Relaxed structures: F-43m AlP(110) on Fm-3m K2Se(110)

2 cells of AlP(110) on 1 of K2Se(110), with [001] along [1-10]; the film is strained by −1.2% and −1.2% in the plane and +0.8% along its normal. The learned potential PET-MAD placed the film on the substrate, for up to three pairs of terminations. DFT then relaxed up to 6 Å on each side of the interface, with the rest of the substrate held and the rest of the film rigid, and the same atoms of each slab alone.

The interface (20 Al, 14 K, 20 P and 7 Se atoms), relaxed in r2SCAN+rVV10:
61
Lattice="5.3996 0 0 0 7.6361 0 0 0 50.4" pbc="T T F"
K 2.695 1.771 7.162
K 2.695 5.866 7.158
Se 5.392 7.634 7.3
Se 2.693 3.818 9.756
K 5.395 1.921 9.871
K 5.396 5.715 9.876
Se 0 0 12.523
K 2.7 1.909 12.523
K 2.7 5.727 12.523
K 0 1.909 15.223
Se 2.7 3.818 15.223
K 0 5.727 15.223
Se 0 0 17.922
K 2.7 1.909 17.922
K 2.7 5.727 17.922
K 0.099 2.01 20.492
Se 2.721 3.806 20.563
K 5.354 5.736 20.679
K 3.092 1.238 22.633
Se 0.448 0.004 23.2
K 1.663 4.512 23.715
Al 5.037 0.301 25.468
P 3.659 2.254 25.46
P 3.63 6.062 25.494
Al 4.657 4.166 26.186
P 0.998 0.324 27.436
Al 2.419 2.176 27.462
Al 2.417 6.1 27.493
P 1.095 4.138 27.575
Al 5.12 0.328 29.442
P 3.727 2.224 29.451
Al 5.096 4.139 29.499
P 3.736 6.06 29.466
P 1.045 0.324 31.417
Al 2.41 2.232 31.417
P 1.045 4.142 31.417
Al 2.41 6.05 31.417
Al 5.11 0.323 33.364
P 3.745 2.233 33.364
Al 5.11 4.141 33.364
P 3.745 6.051 33.364
P 1.045 0.324 35.311
Al 2.41 2.232 35.311
P 1.045 4.142 35.311
Al 2.41 6.05 35.311
Al 5.11 0.323 37.258
P 3.745 2.233 37.258
Al 5.11 4.141 37.258
P 3.745 6.051 37.258
P 1.02 0.326 39.221
Al 2.393 2.235 39.177
P 1.02 4.144 39.221
Al 2.393 6.053 39.177
P 3.742 2.232 41.126
P 3.742 6.05 41.126
Al 5.111 0.323 41.227
Al 5.111 4.141 41.227
Al 1.997 2.234 42.658
Al 1.997 6.052 42.658
P 0.885 0.323 43.276
P 0.885 4.141 43.276

The strained slab of F-43m AlP(110) alone (20 Al and 20 P atoms), relaxed in r2SCAN+rVV10:
40
Lattice="5.3996 0 0 0 7.6361 0 0 0 32" pbc="T T F"
P 3.591 2.23 7.038
P 3.591 6.048 7.038
Al 4.716 0.322 7.658
Al 4.716 4.139 7.657
Al 2.425 2.23 9.092
Al 2.425 6.048 9.092
P 1.051 0.321 9.201
P 1.051 4.139 9.201
P 3.719 2.23 11.108
P 3.72 6.048 11.108
Al 5.099 0.321 11.153
Al 5.099 4.139 11.153
P 1.048 0.321 13.081
Al 2.413 2.229 13.081
P 1.048 4.139 13.081
Al 2.413 6.047 13.081
Al 5.113 0.32 15.028
P 3.748 2.23 15.028
Al 5.113 4.138 15.028
P 3.748 6.048 15.028
P 1.048 0.321 16.975
Al 2.413 2.229 16.975
P 1.048 4.139 16.975
Al 2.413 6.047 16.975
Al 5.113 0.32 18.922
P 3.748 2.23 18.922
Al 5.113 4.138 18.922
P 3.748 6.048 18.922
Al 2.396 2.232 20.841
Al 2.396 6.05 20.841
P 1.023 0.323 20.885
P 1.023 4.141 20.885
P 3.745 2.229 22.791
P 3.745 6.047 22.791
Al 5.114 0.32 22.892
Al 5.114 4.138 22.892
Al 2 2.231 24.323
Al 2 6.049 24.323
P 0.888 0.32 24.941
P 0.888 4.138 24.941
